Relaxed crystal structures

Sr2GaN2I (R-3m), relaxed in r2SCAN+rVV10:
{"group": "R-3m", "cell": {"a": 4.15, "c": 30.48}, "sites": [["Sr", "6c", 0, 0, 0.2483], ["Ga", "3a", 0, 0, 0], ["N", "6c", 0, 0, 0.0574], ["I", "3b", 0, 0, 0.5]]}

SrMg2N2 (P63/mmc), relaxed in r2SCAN+rVV10:
{"group": "P6_3/mmc", "cell": {"a": 3.571, "c": 12.835}, "sites": [["Sr", "2b", 0, 0, 0.25], ["Mg", "4f", "1/3", "2/3", 0.9349], ["N", "4f", "1/3", "2/3", 0.109]]}

SrMg2N2 (P63/mmc), relaxed in r2SCAN+rVV10:
{"group": "P6_3/mmc", "cell": {"a": 3.587, "c": 25.502}, "sites": [["Sr", "2a", 0, 0, 0], ["Sr", "2b", 0, 0, 0.25], ["Mg", "4f", "1/3", "2/3", 0.157], ["Mg", "4f", "2/3", "1/3", 0.0918], ["N", "4f", "1/3", "2/3", 0.0697], ["N", "4f", "2/3", "1/3", 0.1791]]}

Sr3Mg5BeN6 (Cmc21), relaxed in r2SCAN+rVV10:
{"group": "Cmc2_1", "cell": {"a": 10.362, "b": 6.013, "c": 13.047}, "sites": [["Sr", "4a", 0, -0.0126, 0.25], ["Sr", "8b", 0.3295, 0.0009, 0.246], ["Be", "4a", 0, 0.6673, 0.0847], ["Mg", "8b", 0.3353, 0.669, 0.0573], ["Mg", "4a", 0, 0.3634, 0.9311], ["Mg", "8b", 0.1547, 0.8221, 0.9318], ["N", "4a", 0, 0.3766, 0.0967], ["N", "8b", 0.1484, 0.8166, 0.0998], ["N", "4a", 0, 0.6694, 0.8589], ["N", "8b", 0.3338, 0.6688, 0.8891]]}

SrSnN2 (I-42d), relaxed in r2SCAN+rVV10:
{"group": "I-42d", "cell": {"a": 5.929, "c": 7.62}, "sites": [["Sn", "4a", 0, 0, 0], ["Sr", "4b", 0, 0, 0.5], ["N", "8d", 0.1842, 0.25, 0.125]]}

Sr5Mg13N12 (P-62m), no spin, relaxed in r2SCAN+rVV10:
{"group": "P-62m", "cell": {"a": 6.143, "c": 12.7}, "sites": [["Mg", "1a", 0, 0, 0], ["Sr", "2c", "1/3", "2/3", 0], ["Sr", "1b", 0, 0, 0.5], ["Sr", "2d", "1/3", "2/3", 0.5], ["N", "6i", 0.3292, 0, 0.1367], ["Mg", "6i", 0.6711, 0, 0.1797], ["Mg", "6i", 0.3337, 0, 0.313], ["N", "6i", 0.6664, 0, 0.3572]]}

Sr2CdGe3N6 (I-42d), no spin, relaxed in r2SCAN+rVV10:
{"group": "I-42d", "cell": {"a": 5.452, "c": 22.32}, "sites": [["Ge", "4a", 0, 0, 0], ["Ge", "8c", 0, 0, 0.3337], ["Cd", "4b", 0, 0, 0.5], ["Sr", "8c", 0, 0, 0.1738], ["N", "16e", 0.264, 0.1592, 0.0376], ["N", "8d", 0.66, 0.25, 0.125]]}

LiSrGaN2 (P2/m), relaxed in r2SCAN+rVV10:
{"group": "P2/m", "cell": {"a": 6.163, "b": 3.424, "c": 6.074, "beta": 89.58}, "sites": [["Sr", "1a", 0, 0, 0], ["Sr", "1e", 0.5, 0.5, 0], ["Ga", "2m", 0.3266, 0, 0.616], ["Li", "2n", 0.8385, 0.5, 0.6243], ["N", "2m", 0.6469, 0, 0.7075], ["N", "2n", 0.1758, 0.5, 0.726]]}

Sr5Mg10Al2N12 (Amm2), no spin, relaxed in r2SCAN+rVV10:
{"group": "Amm2", "cell": {"a": 12.925, "b": 10.431, "c": 6.075}, "sites": [["Sr", "4d", 0, 0.3364, 0.0067], ["Sr", "2b", 0.5, 0, -0.0025], ["Sr", "4e", 0.5, 0.3333, 0], ["N", "4c", 0.1496, 0, 0.3682], ["N", "8f", 0.1505, 0.1613, 0.8116], ["Al", "4c", 0.1864, 0, 0.6755], ["Mg", "8f", 0.1783, 0.3429, 0.6548], ["Mg", "4c", 0.3165, 0, 0.3351], ["Mg", "8f", 0.3156, 0.1729, 0.8309], ["N", "4c", 0.3498, 0, 0.6695], ["N", "8f", 0.3631, 0.3354, 0.6631]]}
